Relaxed structures: Ia-3 Pr2O3(110) on Pm-3m BaSnO3(110)

1 cell of Pr2O3(110) on 4 of BaSnO3(110), with [1-11] along [1-12]; the film is strained by +4.0% and +4.0% in the plane and −3.7% along its normal. The learned potential PET-MAD placed the film on the substrate, for up to three pairs of terminations. DFT then relaxed up to 6 Å on each side of the interface, with the rest of the substrate held and the rest of the film rigid, and the same atoms of each slab alone.

The interface (28 Ba, 144 O, 40 Pr and 28 Sn atoms), relaxed in r2SCAN+rVV10:
240
Lattice="8.2465 5.8312 0 -8.2465 5.8312 0 0 0 51.84" pbc="T T F"
O -6.184 4.471 6.779
O -2.061 4.471 6.779
O 2.063 4.471 6.779
O 6.186 4.47 6.779
Ba -4.122 5.684 7.787
Ba 0.001 5.684 7.787
Ba 4.124 5.684 7.787
Ba 0.001 11.515 7.787
O 0.001 2.621 7.931
O -4.122 8.452 7.931
O 0.001 8.452 7.931
O 4.124 8.452 7.931
Sn -2.06 2.974 8.028
Sn 2.063 2.974 8.028
Sn -2.06 8.805 8.028
Sn 2.063 8.805 8.028
O -6.185 7.136 9.226
O -2.061 7.136 9.226
O 2.062 7.136 9.226
O 6.185 7.136 9.226
O -2.065 4.23 9.599
O 2.058 4.23 9.599
O -2.065 10.061 9.599
O 2.058 10.061 9.599
O -0.001 0.017 10.858
Ba -0.002 2.889 10.909
Sn -6.185 5.826 10.862
O -4.124 5.848 10.858
Sn -2.062 5.826 10.862
O -0.001 5.848 10.858
Sn 2.061 5.826 10.862
O 4.123 5.848 10.858
Sn 6.184 5.826 10.862
Ba -4.126 8.72 10.909
Ba -0.003 8.72 10.909
Ba 4.121 8.72 10.909
O -2.062 1.458 12.331
O 2.062 1.458 12.331
O -6.185 4.373 12.331
O -2.062 4.373 12.331
O 2.062 4.373 12.331
O 6.185 4.373 12.331
O -2.062 7.289 12.331
O 2.062 7.289 12.331
Ba 0 0 13.789
O -4.123 2.916 13.789
Sn -2.062 2.916 13.789
O 0 2.916 13.789
Sn 2.062 2.916 13.789
O 4.123 2.916 13.789
Ba -4.123 5.831 13.789
Ba 0 5.831 13.789
Ba 4.123 5.831 13.789
Sn -2.062 8.747 13.789
O 0 8.747 13.789
Sn 2.062 8.747 13.789
O -2.062 1.458 15.246
O 2.062 1.458 15.246
O -6.185 4.373 15.246
O -2.062 4.373 15.246
O 2.062 4.373 15.246
O 6.185 4.373 15.246
O -2.062 7.289 15.246
O 2.062 7.289 15.246
O 0 0 16.704
Ba -4.123 2.916 16.704
Ba 0 2.916 16.704
Ba 4.123 2.916 16.704
Sn -6.185 5.831 16.704
O -4.123 5.831 16.704
Sn -2.062 5.831 16.704
O 0 5.831 16.704
Sn 2.062 5.831 16.704
O 4.123 5.831 16.704
Sn 6.185 5.831 16.704
Ba 0 8.747 16.704
O -2.062 1.458 18.162
O 2.062 1.458 18.162
O -6.185 4.373 18.162
O -2.062 4.373 18.162
O 2.062 4.373 18.162
O 6.185 4.373 18.162
O -2.062 7.289 18.162
O 2.062 7.289 18.162
Ba 0 0 19.62
O -4.123 2.916 19.62
Sn -2.062 2.916 19.62
O 0 2.916 19.62
Sn 2.062 2.916 19.62
O 4.123 2.916 19.62
Ba -4.123 5.831 19.62
Ba 0 5.831 19.62
Ba 4.123 5.831 19.62
Sn -2.062 8.747 19.62
O 0 8.747 19.62
Sn 2.062 8.747 19.62
O -2.062 1.458 21.078
O 2.062 1.458 21.078
O -6.185 4.373 21.078
O -2.062 4.373 21.078
O 2.062 4.373 21.078
O 6.185 4.373 21.078
O -2.062 7.289 21.078
O 2.062 7.289 21.078
Ba -4.115 2.917 22.526
Ba -0.01 2.921 22.509
Ba 4.125 2.919 22.511
Sn -6.19 5.825 22.529
Sn -2.054 5.83 22.546
O -0.001 5.848 22.529
Sn 2.055 5.834 22.539
Sn 6.187 5.832 22.541
O 8.243 5.828 22.532
Ba -0.005 8.747 22.529
O -4.12 5.836 22.565
O 4.122 5.844 22.562
O 2.046 4.342 23.917
O -2.048 1.453 23.992
O -2.048 4.373 23.985
O -6.204 7.268 23.968
O -2.039 7.256 24.035
O -2.053 10.206 23.989
O 2.046 10.204 23.981
O 2.043 7.239 24.058
Sn -2.052 2.914 25.441
Sn 2.041 2.909 25.362
O -4.109 8.718 25.367
Sn -2.063 8.747 25.443
O 0.007 8.732 25.446
Sn 2.061 8.761 25.437
O 4.105 8.752 25.36
Ba -0.011 0.044 25.521
O -0.01 2.92 25.46
Ba -4.116 5.841 25.489
Ba 4.13 5.847 25.505
Ba 0.002 5.838 25.586
O 2.112 4.358 26.789
O 2.07 1.532 26.906
O -2.123 4.327 26.931
O 6.092 7.351 26.958
O -1.95 10.14 26.95
O 1.96 10.169 26.951
O -1.989 7.439 27.076
O 2.042 7.493 27.124
Pr -4.075 3.022 27.883
Pr 3.936 3.051 27.86
Pr -0.006 8.837 27.886
Pr 0.118 3.23 28.038
O 0.084 5.353 29.087
O -4.209 4.76 29.246
O 4.203 4.799 29.205
Pr -6.102 6.148 29.238
Pr 6.163 6.128 29.311
O 0.01 10.619 29.269
Pr -2.202 6.008 29.451
O 1.754 2.705 29.594
O -3.997 7.492 29.579
Pr 2.297 6.106 29.667
O 4.196 7.573 29.707
O -1.04 2.287 29.76
Pr 4.393 3.386 31.219
O -1.678 7.769 31.227
O -2.174 4.648 31.333
O -6.152 5.102 31.305
O 1.71 7.828 31.297
Pr 0.093 3.671 31.367
Pr -4.327 3.468 31.485
O 6.148 5.041 31.491
Pr 0.037 9.576 31.476
O 2.378 4.779 31.584
O 0.146 2.021 32.996
Pr -2.272 6.312 33.09
O -4.254 7.902 33.086
O 4.309 7.521 33.19
Pr -6.143 6.354 33.3
Pr 2.104 6.353 33.301
O -0.11 5.191 33.413
Pr 6.482 6.401 33.513
O 0.213 10.639 33.512
O -4.195 4.859 33.604
Pr 0.278 3.443 35
O -1.961 7.608 35.049
O 1.867 8.017 35.037
Pr -4.114 3.068 35.215
Pr 4.148 3.111 35.202
O 2.41 4.852 35.176
O 5.907 4.852 35.24
O 2.034 1.779 35.367
O -1.791 2.201 35.378
Pr -0.216 9.249 35.411
O -3.978 4.861 36.818
O -0.131 4.804 36.91
Pr 1.857 6.366 36.913
O 0.194 11.025 36.998
Pr -2.02 6.355 37.116
Pr 6.228 6.362 37.118
O 4.007 7.519 37.238
Pr -5.894 6.343 37.323
O -3.906 7.904 37.324
O -0.064 7.85 37.414
Pr -3.825 3.464 38.823
O 5.996 4.685 38.855
O 2.173 5.095 38.87
O -1.706 2.029 38.998
Pr 0.056 3.768 39.033
Pr 0.069 9.645 39.017
O 1.795 2.022 39.062
Pr 3.928 3.436 39.233
O -5.909 4.691 39.194
O -2.084 5.107 39.189
O 0.138 7.864 40.682
Pr 5.961 6.332 40.767
O 4.004 7.914 40.758
O -3.918 7.54 40.896
Pr -6.134 6.368 40.964
Pr 2.129 6.356 40.954
O -0.095 11.035 41.036
Pr -1.721 6.417 41.133
O 0.216 4.823 41.183
O 4.064 4.838 41.24
Pr 0.305 9.338 42.728
O -1.95 1.822 42.754
O 1.869 2.154 42.8
O -5.87 4.864 42.838
Pr -4.08 3.169 42.921
Pr 4.152 3.083 43.025
O 2.09 7.603 43.048
O -2.289 4.933 43.054
O -1.772 7.955 43.146
Pr -0.139 3.562 43.28
O 4.106 4.987 44.4
O -0.197 10.79 44.44
Pr -6.494 6.449 44.576
O 0.215 5.477 44.686
Pr -2.029 6.399 44.746
Pr 6.273 6.485 44.74
O -4.18 7.161 44.778
Pr 2.472 6.406 44.936
O 4.285 7.872 44.944
O -0.085 1.973 45.01

The strained slab of Ia-3 Pr2O3(110) alone (60 O and 40 Pr atoms), relaxed in r2SCAN+rVV10:
100
Lattice="8.2465 5.8312 0 -8.2465 5.8312 0 0 0 30.72" pbc="T T F"
O -2.077 1.74 6.57
O 1.895 2.445 6.719
Pr 0.403 9.197 6.663
O -5.897 4.703 6.78
Pr 4.145 2.99 6.866
Pr -4.066 3.063 6.859
O -1.782 8.185 6.926
Pr -0.352 3.289 7.007
O 1.938 7.649 6.981
O -2.411 4.61 7.081
O 4.225 4.79 8.221
Pr -6.41 6.366 8.276
O -0.128 10.603 8.383
O 0.195 5.146 8.511
Pr -1.935 6.34 8.502
Pr 6.181 6.303 8.542
O -4.205 7.512 8.688
Pr 2.329 6.271 8.825
O -0.187 2.001 8.896
O 4.318 7.844 8.893
O -6.079 5.148 10.344
Pr 4.463 3.413 10.371
O -2.256 4.692 10.393
Pr 0.009 3.818 10.549
O -1.7 7.862 10.529
O 1.735 7.848 10.564
Pr 0.034 9.605 10.553
Pr -4.371 3.471 10.745
O 2.346 4.669 10.722
O 6.112 5.094 10.688
O 0.13 2.022 12.148
Pr -2.288 6.313 12.242
O -4.27 7.904 12.238
O 4.293 7.523 12.342
Pr -6.159 6.355 12.452
Pr 2.088 6.354 12.453
O -0.126 5.192 12.565
Pr 6.466 6.402 12.665
O 0.197 10.64 12.664
O -4.211 4.86 12.756
Pr 0.262 3.445 14.152
O -1.978 7.609 14.2
O 1.851 8.018 14.189
O 2.394 4.853 14.328
Pr -4.13 3.069 14.367
Pr 4.132 3.112 14.354
O 5.891 4.854 14.392
O 2.018 1.78 14.519
O -1.807 2.202 14.53
Pr -0.232 9.25 14.563
O -3.994 4.862 15.969
O -0.147 4.805 16.062
Pr 1.84 6.367 16.065
O 0.178 11.026 16.15
Pr -2.036 6.356 16.268
Pr 6.212 6.363 16.27
O 3.991 7.52 16.39
Pr -5.91 6.344 16.475
O -3.922 7.906 16.476
O -0.08 7.851 16.566
Pr -3.841 3.465 17.975
O 5.98 4.686 18.007
O 2.157 5.096 18.022
O -1.722 2.03 18.15
O 1.779 2.023 18.213
Pr 0.04 3.769 18.185
Pr 0.053 9.646 18.169
O -5.925 4.693 18.346
O -2.1 5.109 18.341
Pr 3.912 3.437 18.384
O 0.122 7.866 19.834
Pr 5.945 6.334 19.919
O 3.988 7.915 19.91
O -3.934 7.541 20.048
Pr -6.15 6.369 20.115
Pr 2.113 6.357 20.106
O -0.111 11.036 20.188
O 0.2 4.824 20.335
Pr -1.737 6.418 20.285
O 4.048 4.84 20.392
O -1.966 1.823 21.906
Pr 0.289 9.339 21.88
O 1.853 2.155 21.952
O -5.886 4.865 21.99
Pr -4.096 3.17 22.073
Pr 4.136 3.084 22.176
O -2.305 4.934 22.206
O 2.074 7.604 22.2
O -1.788 7.956 22.297
Pr -0.155 3.563 22.432
O 4.09 4.988 23.552
O -0.213 10.791 23.592
Pr -6.51 6.45 23.728
O 0.199 5.478 23.837
Pr -2.045 6.4 23.898
Pr 6.257 6.486 23.892
O -4.196 7.162 23.93
Pr 2.456 6.407 24.088
O 4.269 7.873 24.096
O -0.101 1.974 24.162

The interface (28 Ba, 144 O, 40 Pr and 28 Sn atoms), relaxed in r2SCAN+rVV10:
240
Lattice="8.2465 5.8312 0 -8.2465 5.8312 0 0 0 53.76" pbc="T T F"
O -6.184 4.471 7.099
O -2.061 4.471 7.099
O 2.063 4.471 7.099
O 6.186 4.47 7.099
Ba -4.122 5.684 8.108
Ba 0.001 5.684 8.108
Ba 4.124 5.684 8.108
Ba 0.001 11.515 8.108
O 0.001 2.621 8.251
Sn -2.06 2.974 8.348
Sn 2.063 2.974 8.348
O -4.122 8.452 8.251
O 0.001 8.452 8.251
O 4.124 8.452 8.251
Sn -2.06 8.805 8.348
Sn 2.063 8.805 8.348
O -6.185 7.136 9.547
O -2.061 7.136 9.547
O 2.062 7.136 9.547
O 6.185 7.136 9.547
O -2.065 4.23 9.919
O 2.058 4.23 9.919
O -2.065 10.061 9.919
O 2.058 10.061 9.919
O -0.001 0.017 11.178
Ba -0.002 2.889 11.229
Sn -6.185 5.826 11.182
O -4.124 5.848 11.178
Sn -2.062 5.826 11.182
O -0.001 5.848 11.178
Sn 2.061 5.826 11.182
O 4.123 5.848 11.178
Sn 6.184 5.826 11.182
Ba -4.126 8.72 11.229
Ba -0.003 8.72 11.229
Ba 4.121 8.72 11.229
O -2.062 1.458 12.651
O 2.062 1.458 12.651
O -6.185 4.373 12.651
O -2.062 4.373 12.651
O 2.062 4.373 12.651
O 6.185 4.373 12.651
O -2.062 7.289 12.651
O 2.062 7.289 12.651
Ba 0 0 14.109
O -4.123 2.916 14.109
Sn -2.062 2.916 14.109
O 0 2.916 14.109
Sn 2.062 2.916 14.109
O 4.123 2.916 14.109
Ba -4.123 5.831 14.109
Ba 0 5.831 14.109
Ba 4.123 5.831 14.109
Sn -2.062 8.747 14.109
O 0 8.747 14.109
Sn 2.062 8.747 14.109
O -2.062 1.458 15.567
O 2.062 1.458 15.567
O -6.185 4.373 15.567
O -2.062 4.373 15.567
O 2.062 4.373 15.567
O 6.185 4.373 15.567
O -2.062 7.289 15.567
O 2.062 7.289 15.567
O 0 0 17.025
Ba -4.123 2.916 17.025
Ba 0 2.916 17.025
Ba 4.123 2.916 17.025
Sn -6.185 5.831 17.025
O -4.123 5.831 17.025
Sn -2.062 5.831 17.025
O 0 5.831 17.025
Sn 2.062 5.831 17.025
O 4.123 5.831 17.025
Sn 6.185 5.831 17.025
Ba 0 8.747 17.025
O -2.062 1.458 18.483
O 2.062 1.458 18.483
O -6.185 4.373 18.483
O -2.062 4.373 18.483
O 2.062 4.373 18.483
O 6.185 4.373 18.483
O -2.062 7.289 18.483
O 2.062 7.289 18.483
Ba 0 0 19.94
O -4.123 2.916 19.94
Sn -2.062 2.916 19.94
O 0 2.916 19.94
Sn 2.062 2.916 19.94
O 4.123 2.916 19.94
Ba -4.123 5.831 19.94
Ba 0 5.831 19.94
Ba 4.123 5.831 19.94
Sn -2.062 8.747 19.94
O 0 8.747 19.94
Sn 2.062 8.747 19.94
O -2.062 1.458 21.398
O 2.062 1.458 21.398
O -6.185 4.373 21.398
O -2.062 4.373 21.398
O 2.062 4.373 21.398
O 6.185 4.373 21.398
O -2.062 7.289 21.398
O 2.062 7.289 21.398
O -8.239 5.83 22.745
Ba -4.122 2.936 22.775
Ba 0.011 2.891 22.8
O -0.006 5.84 22.772
O -4.121 5.867 22.824
Ba -4.127 8.701 22.78
Ba -0.006 8.739 22.807
Sn -6.191 5.825 22.9
Sn -2.058 5.825 22.892
Sn 2.034 5.832 22.86
Sn 6.216 5.828 22.866
O 4.121 5.903 22.9
O -2.037 4.202 24.099
O 2.109 4.239 24.115
O 2.066 10.036 24.112
O -2.133 10.059 24.109
O -6.231 7.086 24.543
O 1.949 7.083 24.544
O 6.28 7.059 24.541
O -1.991 7.093 24.553
Sn -2.045 2.925 25.606
Sn 2.061 2.954 25.624
O 4.128 8.444 25.644
Sn -2.067 8.804 25.633
Sn 2.062 8.781 25.628
Ba 4.113 5.721 25.742
O -4.125 8.504 25.69
O 0.025 2.754 25.841
O -0.022 8.633 25.869
Ba -4.113 5.771 26.331
Ba -0.036 5.782 26.334
Ba 0.025 11.562 26.7
O -2.092 4.291 26.98
O 2.133 4.399 26.968
O 6.06 4.373 27.017
O 2.135 10.074 27.075
O -4.037 5.601 28.893
O -0.088 5.659 28.936
O 0.046 10.874 29.159
Pr 1.67 3.968 29.25
Pr -2.125 4.06 29.338
Pr -2.194 9.927 29.41
O 3.876 3.081 29.546
Pr -5.863 4.151 29.479
O -0.143 2.601 29.57
O 4.277 8.472 29.57
Pr -3.92 7.029 30.847
Pr -0.06 0.76 31.049
O 2.068 5.372 31.018
O 5.87 5.753 30.955
Pr -0.018 6.692 31.09
O -1.779 8.422 31.088
O 1.693 8.42 31.216
O -2.144 5.375 31.288
O -5.987 5.746 31.257
Pr 3.781 7.064 31.347
O 0.081 2.598 32.738
O -4.335 8.363 32.861
Pr -2.412 9.953 32.9
O -4.008 2.963 32.966
Pr 2.025 4.09 33.093
Pr 2.002 9.941 33.076
O -0.216 11.109 33.168
Pr -1.803 4.086 33.267
O 0.144 5.656 33.269
O 3.995 5.591 33.385
Pr 0.213 1.21 34.782
O 1.787 8.261 34.814
O -2.036 8.672 34.828
O -5.915 5.606 34.957
O -2.414 5.599 35.02
Pr -4.153 7.345 34.992
Pr 4.107 7.391 34.976
O 1.954 2.853 35.148
O -1.871 2.437 35.153
Pr -0.28 7.012 35.191
O 4.184 5.597 36.59
Pr 1.766 9.889 36.684
O -0.216 11.479 36.68
O 0.1 5.267 36.784
Pr -2.105 4.099 36.894
Pr -2.105 9.931 36.894
O 3.928 8.768 37.007
Pr 2.273 4.146 37.107
O -3.996 8.385 37.106
O -0.157 8.436 37.197
O -6.17 5.354 38.642
O -2.342 5.763 38.631
Pr 4.315 7.02 38.594
Pr -0.061 0.857 38.796
O -1.799 2.597 38.77
O 1.698 2.598 38.833
Pr -0.077 6.645 38.809
O 6.072 5.356 38.961
O 2.247 5.777 38.972
Pr -4.425 6.995 39.005
O 0.059 8.437 40.411
Pr -2.352 4.112 40.507
O 3.906 8.38 40.504
O -4.015 8.771 40.592
Pr 2.019 4.107 40.712
Pr 2.018 9.932 40.709
O -0.202 5.265 40.832
Pr -1.856 9.92 40.916
O 0.132 11.481 40.918
O -4.273 5.596 41.008
O 1.78 2.439 42.485
O -2.02 2.831 42.512
Pr 0.215 7.053 42.456
O 2.342 5.607 42.6
Pr 4.068 7.33 42.64
Pr -4.134 7.381 42.635
O 5.837 5.624 42.664
Pr -0.321 1.173 42.81
O -1.884 8.308 42.796
O 1.946 8.727 42.83
O -3.971 5.604 44.33
O -0.183 5.617 44.339
Pr 1.806 4.04 44.401
O 0.054 11.145 44.558
O 3.928 2.867 44.687
Pr -2.079 4.064 44.661
Pr -2.189 9.937 44.698
O 4.224 8.35 44.825
Pr 2.25 9.961 44.902
O -0.11 2.534 44.999
O -1.73 8.22 46.142
O 2.221 5.438 46.214
Pr -3.808 6.896 46.246
O 5.913 5.979 46.323
Pr -0.034 0.783 46.434
Pr -0.064 6.696 46.38
O 1.766 8.307 46.412
O -6.061 6.047 46.52
O -2.076 5.345 46.606
Pr 3.737 6.99 46.604

The strained slab of Ia-3 Pr2O3(110) alone (60 O and 40 Pr atoms), relaxed in r2SCAN+rVV10:
100
Lattice="8.2465 5.8312 0 -8.2465 5.8312 0 0 0 30.72" pbc="T T F"
O -3.999 5.555 6.564
O -0.127 5.63 6.629
Pr 1.631 4.099 6.744
Pr -2.13 4.234 6.925
Pr -2.079 9.968 6.933
O 0.122 10.702 6.855
O 3.906 3.208 6.96
Pr -5.827 4.206 7.076
O -0.028 2.715 7.246
O 4.344 8.524 7.167
Pr -3.928 7.124 8.316
O 5.916 5.732 8.475
Pr -0.014 0.769 8.586
O 2.074 5.354 8.56
O -1.795 8.48 8.591
Pr 0.002 6.726 8.672
O -5.949 5.755 8.82
O 1.755 8.428 8.78
O -2.154 5.42 8.872
Pr 3.817 7.083 8.887
O 0.088 2.592 10.327
Pr 5.848 4.138 10.448
O -4.321 8.378 10.4
O -3.983 2.958 10.528
Pr 2.029 4.078 10.637
Pr 2.031 9.948 10.641
O -0.19 11.113 10.71
Pr -1.789 4.083 10.826
O 0.163 5.66 10.825
O 4.024 5.599 10.923
Pr 0.228 1.211 12.337
O 1.802 8.262 12.368
O -2.021 8.673 12.383
O -5.899 5.607 12.512
Pr -4.137 7.345 12.546
Pr 4.122 7.391 12.53
O -2.398 5.6 12.575
O -1.856 2.438 12.707
O 1.97 2.854 12.702
Pr -0.265 7.013 12.746
O 4.199 5.598 14.145
Pr 1.781 9.89 14.239
O -0.201 11.48 14.234
O 0.116 5.268 14.339
Pr -2.089 4.099 14.449
Pr -2.089 9.932 14.448
O 3.943 8.769 14.561
Pr 2.288 4.147 14.662
O -3.981 8.386 14.661
O -0.142 8.437 14.752
Pr 4.331 7.021 16.148
O -6.155 5.355 16.197
O -2.326 5.764 16.186
O -1.783 2.598 16.325
Pr -0.046 0.858 16.351
O 1.714 2.599 16.388
Pr -0.061 6.646 16.363
O 6.087 5.356 16.516
O 2.262 5.778 16.526
Pr -4.409 6.996 16.559
O 0.075 8.438 17.966
Pr -2.337 4.112 18.062
O 3.922 8.381 18.059
O -3.999 8.772 18.146
Pr 2.035 4.108 18.267
Pr 2.033 9.933 18.264
O -0.187 5.266 18.387
Pr -1.841 9.921 18.471
O 0.148 11.482 18.473
O -4.258 5.596 18.563
O 1.795 2.44 20.04
Pr 0.23 7.054 20.011
O -2.005 2.832 20.067
O 2.357 5.608 20.155
O 5.852 5.625 20.219
Pr 4.083 7.331 20.195
Pr -4.119 7.382 20.19
Pr -0.306 1.174 20.365
O -1.868 8.309 20.351
O 1.961 8.728 20.385
O -3.956 5.605 21.885
O -0.167 5.617 21.893
Pr 1.821 4.041 21.955
O 0.069 11.146 22.113
O 3.944 2.868 22.242
Pr -2.063 4.065 22.215
Pr -2.174 9.938 22.252
O 4.24 8.351 22.379
Pr 2.266 9.962 22.456
O -0.094 2.535 22.553
O -1.714 8.221 23.697
O 2.236 5.439 23.769
Pr -3.792 6.897 23.801
O 5.929 5.98 23.877
Pr -0.048 6.696 23.935
Pr -0.019 0.784 23.989
O 1.781 8.308 23.966
O -6.046 6.048 24.074
O -2.061 5.346 24.161
Pr 3.752 6.991 24.159
